Relaxed surfaces of ZrVP (Pnma)

Miller indices refer to the conventional cell with roughly a = 6.6 Å, b = 3.5 Å, c = 7.9 Å. A slab's termination, or an adsorbate's site, needn't be the most stable one. Unless it was free, the lattice is the bulk crystal's, which may come from another functional.

A (210) slab (12 P, 12 V and 12 Zr atoms), relaxed in RPBE:
36
Lattice="7.9572 0 0 0 9.7169 0 0 0 21.1775" pbc="T T F"
P 1.013 0.51 7.515
P 2.966 5.369 7.515
Zr 2.52 2.741 7.872
Zr 1.458 7.6 7.872
V 7.598 2.476 8.328
V 0.529 4.772 8.299
V 4.338 7.335 8.328
V 3.449 9.63 8.299
P 5.063 1.761 8.592
Zr 5.321 4.438 8.556
P 6.873 6.619 8.592
Zr 6.614 9.297 8.556
P 1.123 3.117 10.045
P 2.856 7.975 10.045
Zr 1.365 0.452 10.222
Zr 2.613 5.31 10.222
V 4.414 0.073 10.58
V 3.543 2.5 10.598
V 7.521 4.931 10.58
V 0.436 7.359 10.598
Zr 6.592 2.121 10.956
Zr 5.344 6.979 10.956
P 5.101 4.314 11.132
P 6.835 9.173 11.132
P 2.894 0.813 12.585
Zr 1.343 2.993 12.621
P 1.085 5.671 12.585
Zr 2.636 7.852 12.621
V 0.359 0.097 12.85
V 3.62 4.955 12.85
V 4.508 2.66 12.878
V 7.428 7.518 12.878
Zr 6.499 4.69 13.305
Zr 5.437 9.549 13.305
P 6.945 2.063 13.663
P 4.991 6.921 13.663

A (210) slab with H added as an adsorbate (1 H, 12 P, 12 V and 12 Zr atoms), relaxed in RPBE with the first 20 atoms held:
37
Lattice="7.9572 0 0 0 9.7169 0 0 0 21.1775" pbc="T T F"
P 1.013 0.51 6.265
P 2.966 5.369 6.265
Zr 2.52 2.741 6.622
Zr 1.458 7.6 6.622
V 0.529 4.772 7.049
V 3.449 9.63 7.049
V 7.598 2.476 7.078
V 4.338 7.335 7.078
P 5.063 1.761 7.342
Zr 5.321 4.438 7.306
P 6.873 6.619 7.342
Zr 6.614 9.297 7.306
P 1.123 3.117 8.795
P 2.856 7.975 8.795
Zr 1.365 0.452 8.972
Zr 2.613 5.31 8.972
V 4.414 0.073 9.33
V 3.543 2.5 9.348
V 7.521 4.931 9.33
V 0.436 7.359 9.348
Zr 6.593 2.123 9.683
Zr 5.343 6.98 9.694
P 5.091 4.314 9.896
P 6.836 9.173 9.879
P 2.89 0.796 11.329
P 1.084 5.671 11.325
Zr 1.349 2.993 11.384
Zr 2.632 7.848 11.367
V 0.362 0.102 11.591
V 4.502 2.621 11.64
V 3.602 5.002 11.612
V 7.426 7.51 11.621
Zr 6.512 4.69 12.049
Zr 5.436 9.542 12.05
P 6.93 2.062 12.377
P 4.997 6.91 12.399
H 3.152 3.522 12.574

A (210) slab with OH added as an adsorbate (1 H, 1 O, 12 P, 12 V and 12 Zr atoms), relaxed in RPBE with the first 20 atoms held:
38
Lattice="7.9572 0 0 0 9.7169 0 0 0 21.1775" pbc="T T F"
P 1.013 0.51 6.265
P 2.966 5.369 6.265
Zr 2.52 2.741 6.622
Zr 1.458 7.6 6.622
V 0.529 4.772 7.049
V 3.449 9.63 7.049
V 7.598 2.476 7.078
V 4.338 7.335 7.078
P 5.063 1.761 7.342
Zr 5.321 4.438 7.306
P 6.873 6.619 7.342
Zr 6.614 9.297 7.306
P 1.123 3.117 8.795
P 2.856 7.975 8.795
Zr 1.365 0.452 8.972
Zr 2.613 5.31 8.972
V 4.414 0.073 9.33
V 3.543 2.5 9.348
V 7.521 4.931 9.33
V 0.436 7.359 9.348
Zr 6.59 2.123 9.683
Zr 5.348 6.985 9.697
P 5.081 4.316 9.9
P 6.839 9.178 9.878
P 2.89 0.772 11.3
P 1.068 5.698 11.289
Zr 1.349 2.992 11.4
Zr 2.648 7.844 11.366
V 0.362 0.135 11.588
V 3.636 5.029 11.638
V 7.428 7.532 11.626
V 4.492 2.636 11.669
Zr 6.532 4.711 12.015
Zr 5.437 9.562 12.046
P 6.927 2.084 12.386
P 5.016 6.924 12.415
O 3.001 3.514 12.887
H 3.081 3.57 13.85

A (210) slab with OH added as an adsorbate (1 H, 1 O, 12 P, 12 V and 12 Zr atoms), relaxed in RPBE with the first 20 atoms held:
38
Lattice="7.9572 0 0 0 9.7169 0 0 0 21.1775" pbc="T T F"
P 1.013 0.51 6.265
P 2.966 5.369 6.265
Zr 2.52 2.741 6.622
Zr 1.458 7.6 6.622
V 0.529 4.772 7.049
V 3.449 9.63 7.049
V 7.598 2.476 7.078
V 4.338 7.335 7.078
P 5.063 1.761 7.342
Zr 5.321 4.438 7.306
P 6.873 6.619 7.342
Zr 6.614 9.297 7.306
P 1.123 3.117 8.795
P 2.856 7.975 8.795
Zr 1.365 0.452 8.972
Zr 2.613 5.31 8.972
V 4.414 0.073 9.33
V 3.543 2.5 9.348
V 7.521 4.931 9.33
V 0.436 7.359 9.348
Zr 6.596 2.123 9.701
Zr 5.334 6.971 9.706
P 5.082 4.31 9.91
P 6.837 9.167 9.877
P 2.89 0.807 11.329
P 1.1 5.653 11.336
Zr 1.33 2.989 11.353
Zr 2.64 7.842 11.369
V 0.377 0.081 11.586
V 7.446 7.498 11.629
V 4.5 2.591 11.654
V 3.578 4.987 11.664
Zr 5.44 9.567 12.038
Zr 6.515 4.678 12.077
P 7.011 2.012 12.402
P 5.024 6.99 12.401
O 4.637 4.002 13.163
H 4.349 3.875 14.077

A (210) slab with H added as an adsorbate (1 H, 12 P, 12 V and 12 Zr atoms), relaxed in r2SCAN with the first 20 atoms held:
37
Lattice="7.9005 0 0 0 9.643 0 0 0 21.1243" pbc="T T F"
P 1.003 0.507 6.268
P 2.947 5.328 6.268
Zr 2.502 2.717 6.613
Zr 1.448 7.538 6.613
V 0.525 4.733 7.048
V 3.425 9.554 7.048
V 7.543 2.468 7.075
V 4.307 7.29 7.075
P 5.021 1.749 7.338
Zr 5.293 4.409 7.28
P 6.83 6.571 7.338
Zr 6.558 9.231 7.28
P 1.115 3.092 8.779
P 2.835 7.914 8.779
Zr 1.351 0.443 8.954
Zr 2.599 5.265 8.954
V 4.38 0.075 9.301
V 3.52 2.479 9.323
V 7.47 4.897 9.301
V 0.43 7.301 9.323
Zr 6.55 2.112 9.648
Zr 5.302 6.934 9.66
P 6.786 9.105 9.842
P 5.058 4.282 9.858
P 2.874 0.79 11.281
P 1.069 5.626 11.278
Zr 2.606 7.784 11.339
Zr 1.345 2.965 11.356
V 0.358 0.092 11.542
V 4.471 2.604 11.585
V 3.577 4.954 11.559
V 7.373 7.455 11.568
Zr 6.466 4.657 12.007
Zr 5.397 9.473 12.006
P 6.883 2.046 12.323
P 4.959 6.857 12.345
H 3.137 3.491 12.519

A (210) slab with H added as an adsorbate (1 H, 12 P, 12 V and 12 Zr atoms), relaxed in r2SCAN with the first 20 atoms held:
37
Lattice="7.9005 0 0 0 9.643 0 0 0 21.1243" pbc="T T F"
P 1.003 0.507 6.268
P 2.947 5.328 6.268
Zr 2.502 2.717 6.613
Zr 1.448 7.538 6.613
V 0.525 4.733 7.048
V 3.425 9.554 7.048
V 7.543 2.468 7.075
V 4.307 7.29 7.075
P 5.021 1.749 7.338
Zr 5.293 4.409 7.28
P 6.83 6.571 7.338
Zr 6.558 9.231 7.28
P 1.115 3.092 8.779
P 2.835 7.914 8.779
Zr 1.351 0.443 8.954
Zr 2.599 5.265 8.954
V 4.38 0.075 9.301
V 3.52 2.479 9.323
V 7.47 4.897 9.301
V 0.43 7.301 9.323
Zr 6.547 2.111 9.665
Zr 5.296 6.93 9.669
P 6.788 9.103 9.843
P 5.052 4.288 9.851
P 2.882 0.81 11.29
Zr 1.33 2.965 11.346
P 1.086 5.618 11.283
Zr 2.613 7.789 11.342
V 0.363 0.085 11.547
V 4.485 2.604 11.572
V 3.566 4.951 11.59
V 7.383 7.449 11.571
Zr 6.459 4.65 12.014
Zr 5.402 9.481 12.004
P 6.912 2.033 12.339
P 4.974 6.887 12.355
H 4.542 3.976 12.756

A (210) slab with S added as an adsorbate (12 P, 1 S, 12 V and 12 Zr atoms), relaxed in r2SCAN with the first 20 atoms held:
37
Lattice="7.9005 0 0 0 9.643 0 0 0 21.1243" pbc="T T F"
P 1.003 0.507 6.268
P 2.947 5.328 6.268
Zr 2.502 2.717 6.613
Zr 1.448 7.538 6.613
V 0.525 4.733 7.048
V 3.425 9.554 7.048
V 7.543 2.468 7.075
V 4.307 7.29 7.075
P 5.021 1.749 7.338
Zr 5.293 4.409 7.28
P 6.83 6.571 7.338
Zr 6.558 9.231 7.28
P 1.115 3.092 8.779
P 2.835 7.914 8.779
Zr 1.351 0.443 8.954
Zr 2.599 5.265 8.954
V 4.38 0.075 9.301
V 3.52 2.479 9.323
V 7.47 4.897 9.301
V 0.43 7.301 9.323
Zr 6.545 2.116 9.648
Zr 5.304 6.935 9.669
P 6.788 9.11 9.84
P 5.041 4.286 9.88
P 2.895 0.784 11.216
P 1.066 5.658 11.221
Zr 2.624 7.801 11.343
Zr 1.339 2.969 11.404
V 0.366 0.109 11.535
V 4.498 2.591 11.637
V 3.598 5.034 11.622
V 7.382 7.477 11.571
Zr 6.488 4.68 11.993
Zr 5.414 9.492 12.016
P 6.901 2.057 12.323
P 4.983 6.893 12.362
S 3.098 3.494 13.228

A (210) slab (12 P, 12 V and 12 Zr atoms), relaxed in HSE06+D4 with the first 20 atoms held:
36
Lattice="7.9005 0 0 0 9.643 0 0 0 21.1243" pbc="T T F"
P 1.003 0.507 6.268
P 2.947 5.328 6.268
Zr 2.502 2.717 6.613
Zr 1.448 7.538 6.613
V 0.525 4.733 7.048
V 3.425 9.554 7.048
V 7.543 2.468 7.075
V 4.307 7.29 7.075
P 5.021 1.749 7.338
Zr 5.293 4.409 7.28
P 6.83 6.571 7.338
Zr 6.558 9.231 7.28
P 1.115 3.092 8.779
P 2.835 7.914 8.779
Zr 1.351 0.443 8.954
Zr 2.599 5.265 8.954
V 4.38 0.075 9.301
V 3.52 2.479 9.323
V 7.47 4.897 9.301
V 0.43 7.301 9.323
Zr 6.558 2.123 9.637
Zr 5.293 6.944 9.637
P 5.059 4.283 9.82
P 6.792 9.104 9.82
P 2.884 0.806 11.238
P 1.067 5.627 11.238
Zr 1.348 2.956 11.331
Zr 2.602 7.777 11.331
V 0.361 0.067 11.517
V 4.465 2.652 11.543
V 3.59 4.888 11.517
V 7.386 7.473 11.543
Zr 6.45 4.659 11.956
Zr 5.4 9.481 11.956
P 6.899 2.052 12.293
P 4.952 6.874 12.293

A (210) slab with H added as an adsorbate (1 H, 12 P, 12 V and 12 Zr atoms), relaxed in HSE06+D4 with the first 20 atoms held:
37
Lattice="7.9005 0 0 0 9.643 0 0 0 21.1243" pbc="T T F"
P 1.003 0.507 6.268
P 2.947 5.328 6.268
Zr 2.502 2.717 6.613
Zr 1.448 7.538 6.613
V 0.525 4.733 7.048
V 3.425 9.554 7.048
V 7.543 2.468 7.075
V 4.307 7.29 7.075
P 5.021 1.749 7.338
Zr 5.293 4.409 7.28
P 6.83 6.571 7.338
Zr 6.558 9.231 7.28
P 1.115 3.092 8.779
P 2.835 7.914 8.779
Zr 1.351 0.443 8.954
Zr 2.599 5.265 8.954
V 4.38 0.075 9.301
V 3.52 2.479 9.323
V 7.47 4.897 9.301
V 0.43 7.301 9.323
Zr 6.554 2.122 9.634
Zr 5.286 6.94 9.636
P 5.047 4.289 9.823
P 6.792 9.1 9.82
P 2.89 0.813 11.239
P 1.082 5.616 11.223
Zr 1.334 2.955 11.331
Zr 2.606 7.782 11.323
V 0.36 0.064 11.513
V 4.482 2.608 11.531
V 7.391 7.456 11.544
V 3.549 4.944 11.563
Zr 6.461 4.654 11.955
Zr 5.402 9.483 11.957
P 6.912 2.036 12.272
P 4.97 6.892 12.294
H 4.557 3.989 12.693

A (210) slab with H added as an adsorbate (1 H, 12 P, 12 V and 12 Zr atoms), relaxed in HSE06+D4 with the first 20 atoms held:
37
Lattice="7.9005 0 0 0 9.643 0 0 0 21.1243" pbc="T T F"
P 1.003 0.507 6.268
P 2.947 5.328 6.268
Zr 2.502 2.717 6.613
Zr 1.448 7.538 6.613
V 0.525 4.733 7.048
V 3.425 9.554 7.048
V 7.543 2.468 7.075
V 4.307 7.29 7.075
P 5.021 1.749 7.338
Zr 5.293 4.409 7.28
P 6.83 6.571 7.338
Zr 6.558 9.231 7.28
P 1.115 3.092 8.779
P 2.835 7.914 8.779
Zr 1.351 0.443 8.954
Zr 2.599 5.265 8.954
V 4.38 0.075 9.301
V 3.52 2.479 9.323
V 7.47 4.897 9.301
V 0.43 7.301 9.323
Zr 6.558 2.121 9.614
Zr 5.291 6.944 9.627
P 5.054 4.279 9.831
P 6.792 9.101 9.817
P 2.88 0.791 11.234
P 1.069 5.621 11.226
Zr 1.346 2.955 11.338
Zr 2.597 7.774 11.322
V 0.357 0.071 11.508
V 4.469 2.605 11.543
V 3.567 4.945 11.521
V 7.383 7.458 11.537
Zr 6.466 4.658 11.958
Zr 5.395 9.473 11.952
P 6.886 2.047 12.255
P 4.955 6.858 12.281
H 3.138 3.475 12.455

A (210) slab with S added as an adsorbate (12 P, 1 S, 12 V and 12 Zr atoms), relaxed in HSE06+D4 with the first 20 atoms held:
37
Lattice="7.9005 0 0 0 9.643 0 0 0 21.1243" pbc="T T F"
P 1.003 0.507 6.268
P 2.947 5.328 6.268
Zr 2.502 2.717 6.613
Zr 1.448 7.538 6.613
V 0.525 4.733 7.048
V 3.425 9.554 7.048
V 7.543 2.468 7.075
V 4.307 7.29 7.075
P 5.021 1.749 7.338
Zr 5.293 4.409 7.28
P 6.83 6.571 7.338
Zr 6.558 9.231 7.28
P 1.115 3.092 8.779
P 2.835 7.914 8.779
Zr 1.351 0.443 8.954
Zr 2.599 5.265 8.954
V 4.38 0.075 9.301
V 3.52 2.479 9.323
V 7.47 4.897 9.301
V 0.43 7.301 9.323
Zr 6.551 2.121 9.61
Zr 5.295 6.945 9.637
P 5.043 4.286 9.845
P 6.793 9.106 9.818
P 2.894 0.78 11.185
P 1.056 5.662 11.186
Zr 2.624 7.783 11.33
Zr 1.327 2.955 11.374
V 0.365 0.089 11.51
V 7.391 7.483 11.538
V 4.48 2.611 11.604
V 3.626 5.01 11.591
Zr 6.471 4.674 11.94
Zr 5.404 9.494 11.961
P 6.891 2.054 12.258
P 4.99 6.899 12.3
S 3.061 3.493 13.165

A (112) slab (20 P, 20 V and 20 Zr atoms), relaxed in r2SCAN:
60
Lattice="7.4855 0 0 3.2913 10.0428 0 0 0 26.0428" pbc="T T F"
P 5.98 3.954 7.48
P 1.54 1.472 7.603
V 7.456 5.729 7.755
Zr 3.482 3.215 7.873
Zr 9.346 8.173 8.14
V 3.583 0.301 8.311
Zr 6.39 1.358 8.251
V 4.563 9.211 8.311
P 6.696 7.963 8.377
Zr 4.751 6.198 8.509
P 2.194 5.54 8.571
V 8.124 3.618 8.828
P 4.404 1.983 9.953
V 5.844 3.949 9.954
P 10.588 9.682 10.083
Zr 1.824 1.399 10.28
Zr 7.681 6.269 10.407
V 5.279 8.467 10.546
V 2.934 7.3 10.573
Zr 8.022 9.487 10.708
Zr 3.089 4.323 10.878
P 5.089 6.112 11.114
V 6.54 1.785 11.218
P 8.001 3.748 11.237
P 2.764 0.087 12.397
V 4.221 2.043 12.365
P 8.983 7.746 12.494
Zr 3.457 9.547 12.712
Zr 6.032 4.382 12.915
V 8.794 5.395 13.045
V 3.629 6.562 12.998
Zr 6.39 7.575 13.128
Zr 1.48 2.41 13.33
P 3.439 4.21 13.549
P 6.367 1.827 13.646
V 8.201 9.914 13.678
V 2.591 0.129 14.825
P 4.421 8.208 14.806
P 7.333 5.845 14.929
Zr 9.333 7.633 15.165
Zr 4.4 2.47 15.335
V 7.143 3.49 15.497
V 2.003 4.656 15.47
Zr 4.742 5.688 15.635
Zr 7.307 0.515 15.763
P 1.834 2.274 15.96
V 6.578 8.007 16.089
P 8.018 9.974 16.09
V 4.298 8.339 17.215
Zr 7.672 5.759 17.533
P 2.743 6.417 17.472
V 5.548 1.613 17.732
V 7.859 2.746 17.732
P 5.727 3.994 17.665
Zr 2.741 0.556 17.792
Zr 3.077 3.783 17.903
Zr 8.94 8.742 18.17
V 4.966 6.227 18.288
P 7.591 0.442 18.439
P 6.443 8.002 18.563

A (210) slab (20 P, 20 V and 20 Zr atoms), relaxed in r2SCAN:
60
Lattice="7.9005 0 0 0 9.643 0 0 0 25.9371" pbc="T T F"
P 0.999 0.522 7.506
P 2.951 5.344 7.506
Zr 2.505 2.722 7.828
Zr 1.445 7.543 7.828
V 7.522 2.452 8.317
V 0.517 4.751 8.302
V 4.328 7.274 8.317
V 3.433 9.572 8.302
P 5.036 1.746 8.584
Zr 5.277 4.4 8.584
P 6.815 6.567 8.584
Zr 6.574 9.221 8.584
P 1.131 3.095 9.991
P 2.82 7.917 9.991
Zr 1.312 0.441 10.181
Zr 2.638 5.263 10.181
V 4.393 0.062 10.54
V 3.521 2.471 10.522
V 7.458 4.883 10.54
V 0.429 7.293 10.522
Zr 6.536 2.092 10.944
Zr 5.315 6.913 10.944
P 5.02 4.268 11.203
P 6.83 9.09 11.203
P 2.87 0.833 12.316
P 1.081 5.655 12.316
Zr 1.332 3.01 12.6
Zr 2.618 7.831 12.6
V 0.439 0.231 12.956
V 4.389 2.612 12.981
V 3.511 5.053 12.956
V 7.461 7.434 12.981
Zr 6.568 4.655 13.337
Zr 5.282 9.476 13.337
P 6.82 2.01 13.621
P 5.031 6.831 13.621
P 2.88 3.396 14.734
P 1.07 8.218 14.734
Zr 2.586 0.751 14.993
Zr 1.365 5.573 14.993
V 7.471 0.372 15.415
V 0.442 2.781 15.397
V 4.38 5.194 15.415
V 3.508 7.603 15.397
Zr 5.262 2.402 15.756
Zr 6.588 7.224 15.756
P 6.77 4.569 15.946
P 5.081 9.391 15.946
P 1.086 1.097 17.353
Zr 2.624 3.265 17.353
P 2.864 5.919 17.353
Zr 1.327 8.087 17.353
V 3.572 0.391 17.62
V 7.383 2.914 17.635
V 0.378 5.213 17.62
V 4.468 7.735 17.635
Zr 6.456 0.121 18.109
Zr 5.395 4.943 18.109
P 4.949 2.321 18.432
P 6.902 7.142 18.432

A (101) slab (12 P, 12 V and 12 Zr atoms), relaxed in r2SCAN:
36
Lattice="3.5098 0 0 0 10.302 0 0 0 28.9469" pbc="T T F"
P 0.877 7.96 7.542
Zr 2.632 9.956 7.647
Zr 0.877 5.245 7.99
V 2.632 2.84 8.545
P 0.877 1.169 8.876
V 2.632 7.259 9.039
V 0.877 9.108 9.781
P 2.632 4.89 9.898
V 0.877 3.224 10.294
Zr 2.632 0.855 10.884
Zr 0.877 6.338 11.287
P 2.632 8.36 11.291
P 0.877 1.944 12.572
Zr 2.632 3.965 12.586
Zr 0.877 9.45 13.001
V 2.632 7.079 13.548
P 0.877 5.428 13.955
V 2.632 1.234 14.115
V 0.877 3.009 14.832
P 2.632 9.117 14.992
V 0.877 7.466 15.399
Zr 2.632 5.095 15.946
Zr 0.877 0.278 16.361
P 2.632 2.299 16.375
P 0.877 6.185 17.656
Zr 2.632 8.208 17.66
Zr 0.877 3.388 18.063
V 2.632 1.019 18.653
P 0.877 9.656 19.049
V 2.632 5.437 19.166
V 0.877 7.286 19.908
P 2.632 3.075 20.071
V 0.877 1.404 20.402
Zr 2.632 9.301 20.957
Zr 0.877 4.59 21.3
P 2.632 6.586 21.405

A (212) slab (20 P, 20 V and 20 Zr atoms), relaxed in r2SCAN:
60
Lattice="9.643 0 0 -4.5333 9.251 0 0 0 25.2474" pbc="T T F"
P -3.674 8.338 7.595
Zr 3.387 8.739 7.678
Zr 2.98 0.458 8.248
P 5.624 0.698 8.38
V 5.146 6.185 8.448
V 0.137 1.405 8.464
P 2.03 2.986 8.471
V 7.45 2.178 8.882
Zr 4.645 3.181 8.92
V -2.165 6.876 8.928
P 6.858 4.589 9.196
Zr -0.138 4.258 9.5
Zr 0.711 7.468 9.522
P 3.349 7.085 9.651
V 2.621 4.853 10.235
V 7.318 0.24 10.327
Zr -4.069 8.493 10.277
P -1.438 8.601 10.586
P -0.55 1.919 10.66
V 4.874 1.031 10.753
V 5.074 5.613 10.77
Zr 2.107 1.947 10.956
P 4.261 3.424 11.487
Zr 6.917 3.104 11.574
P 0.854 5.808 11.632
Zr -1.794 6.17 11.61
Zr 3.011 7.286 12.256
V 0.057 3.634 12.391
V 0.233 8.233 12.39
P 6.53 0.665 12.594
P 5.668 7.334 12.653
V 2.498 4.365 12.856
V -2.211 9.017 12.858
Zr 9.187 0.713 12.992
Zr 4.348 1.829 13.637
P 1.701 2.191 13.616
Zr 5.281 4.895 13.674
P -1.706 4.575 13.76
Zr 0.448 6.052 14.292
V 7.124 2.386 14.478
V -2.32 6.968 14.494
P 3.105 6.08 14.588
P -0.54 8.649 14.661
V 4.88 7.759 14.92
V -0.066 3.146 15.012
Zr 2.09 8.757 14.971
P 8.849 0.914 15.597
Zr 1.844 0.531 15.725
Zr 2.693 3.741 15.747
P 5.339 3.41 16.051
V 4.72 1.123 16.32
Zr -2.09 4.818 16.327
V 4.748 5.821 16.365
V 7.052 1.814 16.8
P 0.525 5.013 16.776
V 2.418 6.594 16.784
P -3.07 7.301 16.867
Zr -0.426 7.541 17
Zr 4.278 8.511 17.569
P 1.696 8.912 17.652

A (103) slab (20 P, 20 V and 20 Zr atoms), relaxed in r2SCAN:
60
Lattice="3.5098 0 0 0 21.3505 0 0 0 26.5063" pbc="T T F"
P 2.632 0.996 7.66
V 2.632 16.195 7.791
P 2.632 18.547 7.973
Zr 2.632 9.123 8.264
Zr 0.877 2.783 8.439
V 0.877 6.909 8.375
Zr 2.632 12.891 8.418
Zr 0.877 20.556 8.422
V 2.632 5.153 8.528
P 0.877 14.838 8.692
V 0.877 17.303 9.108
P 0.877 10.976 9.182
P 2.632 7.076 10.011
V 2.632 0.883 10.136
P 2.632 3.357 10.383
V 0.877 13.075 10.61
Zr 2.632 15.461 10.67
Zr 2.632 19.046 10.723
Zr 0.877 5.288 10.891
Zr 0.877 8.821 10.906
V 2.632 11.147 10.896
P 0.877 20.973 11.218
V 0.877 2.102 11.549
P 0.877 17.231 11.652
P 2.632 13.193 12.343
V 2.632 6.989 12.561
P 2.632 9.477 12.818
Zr 2.632 0.259 13.156
Zr 2.632 3.784 13.195
V 0.877 19.23 13.162
Zr 0.877 11.425 13.312
V 2.632 17.329 13.345
Zr 0.877 14.949 13.35
P 0.877 5.731 13.688
V 0.877 8.219 13.945
P 0.877 2.015 14.163
P 2.632 19.328 14.855
V 2.632 13.106 14.957
P 2.632 15.586 15.288
V 0.877 4.061 15.61
Zr 2.632 6.388 15.6
Zr 2.632 9.92 15.615
Zr 0.877 17.512 15.783
Zr 0.877 21.098 15.837
V 2.632 2.133 15.896
P 0.877 11.851 16.124
V 0.877 14.325 16.37
P 0.877 8.132 16.496
P 2.632 4.233 17.325
V 2.632 19.255 17.398
P 2.632 0.37 17.814
V 0.877 10.055 17.979
Zr 0.877 2.317 18.088
V 2.632 8.3 18.131
Zr 2.632 12.425 18.067
Zr 2.632 16.003 18.084
Zr 0.877 6.086 18.242
P 0.877 18.012 18.534
V 0.877 20.363 18.715
P 0.877 14.212 18.846

A (211) slab (20 P, 20 V and 20 Zr atoms), relaxed in r2SCAN with the first 22 atoms held:
60
Lattice="8.645 0 0 -2.8498 9.2123 0 0 0 25.879" pbc="T T F"
V 3.554 1.039 11.18
V 2.241 8.173 11.473
Zr 3.762 5.735 12.104
P -0.083 3.22 12.165
P 4.24 3.113 12.268
V 6.452 4.428 12.361
Zr 0.865 0.743 12.479
Zr 6.355 1.49 12.476
V -2.081 7.017 12.594
P 0.13 8.333 12.687
P 4.453 8.226 12.79
Zr 0.608 5.711 12.851
V 2.129 3.273 13.482
V 3.666 1.194 13.775
Zr 2.337 7.969 14.406
P -1.508 5.453 14.467
P 2.815 5.347 14.57
V 5.027 6.662 14.663
Zr -0.56 2.977 14.781
Zr 4.93 3.724 14.778
V 7.989 0.039 14.896
P 1.555 1.354 14.989
Zr 6.698 1.224 7.614
P -0.183 7.893 7.553
P 4.263 7.853 7.673
V 0.615 0.042 7.941
Zr 6.341 6.265 7.939
Zr 0.91 5.484 7.97
P 2.983 3.836 8.08
P 7.4 3.811 8.058
V 0.777 2.531 8.167
Zr 3.375 1.184 8.298
V 2.117 8.028 8.872
V 3.612 5.999 9.174
Zr 5.194 3.513 9.7
P 5.634 0.883 9.94
P 1.382 0.987 9.95
V 7.886 2.189 10.03
Zr -0.584 7.69 10.199
Zr 4.919 8.461 10.213
V -0.653 4.785 10.284
P 1.544 6.113 10.397
P 5.853 5.979 10.481
Zr 2.043 3.477 10.575
P 5.84 1.232 15.028
Zr -0.844 7.937 15.156
V 0.711 5.544 15.828
V 2.223 3.432 16.125
Zr 3.793 1.015 16.691
V 3.669 8.915 16.791
V 6.591 2.157 17.043
Zr 6.653 5.134 17.013
Zr 3.529 5.924 17.002
P 5.693 7.616 16.958
P 1.601 7.691 17.071
P 0.055 3.533 17.349
Zr 0.605 0.963 17.362
P 4.52 3.487 17.419
V -0.57 7.469 17.844
V 0.763 5.712 18.16

A (311) slab (24 P, 24 V and 24 Zr atoms), relaxed in r2SCAN:
72
Lattice="8.645 0 0 -4.2748 11.675 0 0 0 25.7492" pbc="T T F"
Zr -0.49 11.09 7.668
Zr 5.273 6.922 8.056
P -2.672 9.454 8.117
P 1.58 9.539 8.054
V 4.925 2.078 8.19
V -0.622 8.27 8.395
P 1.264 4.383 8.53
P 5.755 4.375 8.569
V -0.784 5.818 8.638
V 6.324 0.26 8.759
Zr 1.962 6.965 8.756
Zr -0.869 2.841 9.213
Zr 2.28 2.039 9.343
V 3.579 4.703 9.737
Zr 3.763 9.503 9.688
P 0.062 0.428 9.812
P 4.316 0.49 9.93
V -2.092 10.859 10.002
V -2.156 8.243 10.291
P 4.212 6.966 10.399
V 5.091 2.741 10.46
P -0.022 7.09 10.452
Zr 0.621 9.654 10.577
Zr 6.347 5.428 10.996
Zr 0.842 4.681 11.176
Zr 6.627 0.495 11.596
P 2.965 3.15 11.638
V 2.151 7.359 11.608
V 0.766 1.807 11.793
P 7.331 3.07 11.793
V -3.628 10.944 12.074
P 2.819 9.625 12.243
P -1.516 9.711 12.154
V 3.661 5.381 12.266
Zr 3.449 0.617 12.371
Zr 4.932 8.061 12.736
Zr -0.562 7.358 13.013
Zr 5.196 3.127 13.378
P 1.551 5.795 13.506
V 0.709 10.038 13.483
P 5.887 5.708 13.595
V -0.647 4.475 13.676
P 1.314 0.674 13.956
V 7.879 1.937 13.956
P 5.68 0.595 14.111
V 2.219 8.06 14.141
Zr 2.018 3.249 14.153
Zr 3.528 10.739 14.573
Zr -1.977 9.991 14.753
Zr 3.749 5.765 15.172
V 3.554 1.004 15.289
P 4.392 8.329 15.297
P 0.159 8.454 15.35
V -2.119 7.176 15.458
V 6.462 4.56 15.747
P 4.329 3.254 15.819
P -0.062 3.316 15.937
V 0.791 10.716 16.012
Zr 0.607 5.916 16.061
Zr 6.365 1.706 16.406
Zr 0.869 0.904 16.536
V 2.321 3.484 16.99
Zr 2.408 8.454 16.993
V -3.49 9.602 17.111
P -1.385 11.044 17.181
P 3.106 11.036 17.219
V 4.992 7.149 17.354
V 3.72 1.666 17.56
P -1.603 5.966 17.633
P 2.79 5.88 17.695
Zr -0.903 8.497 17.694
Zr 4.86 4.33 18.081

A (102) slab (16 P, 16 V and 16 Zr atoms), relaxed in r2SCAN with the first 19 atoms held:
48
Lattice="3.5098 0 0 0 15.4037 0 0 0 28.1017" pbc="T T F"
Zr 2.632 10.182 11.712
V 2.632 1.529 12.175
Zr 2.632 13.676 12.311
P 2.632 3.935 12.881
P 2.632 7.692 13.038
P 0.877 11.764 12.957
P 0.877 0.117 13.114
Zr 0.877 5.78 13.684
V 0.877 2.523 13.82
Zr 0.877 9.273 14.282
V 2.632 11.606 14.645
V 0.877 13.525 14.741
Zr 2.632 0.454 15.104
V 2.632 7.205 15.566
Zr 2.632 3.948 15.702
P 0.877 2.036 16.348
P 2.632 9.61 16.272
P 2.632 13.368 16.429
P 0.877 5.793 16.505
Zr 0.877 13.512 7.551
V 2.632 0.295 7.947
V 0.877 2.121 8.052
Zr 2.632 4.333 8.317
V 2.632 11.364 8.866
Zr 2.632 8.013 9.064
P 0.877 6.009 9.536
P 2.632 13.711 9.481
P 2.632 2.018 9.677
P 0.877 9.864 9.681
Zr 0.877 0.118 10.293
V 0.877 12.258 10.393
Zr 0.877 3.596 10.875
V 2.632 5.91 11.258
V 0.877 7.841 11.292
V 0.877 8.214 17.147
Zr 0.877 11.435 17.069
Zr 0.877 14.945 17.662
V 2.632 1.825 18.024
V 0.877 3.79 18.113
Zr 2.632 6.104 18.571
V 2.632 12.909 18.935
Zr 2.632 9.613 19.106
P 0.877 7.744 19.584
P 2.632 3.635 19.746
P 2.632 15.284 19.692
P 0.877 11.524 19.877
Zr 0.877 1.733 20.311
V 0.877 13.827 20.405
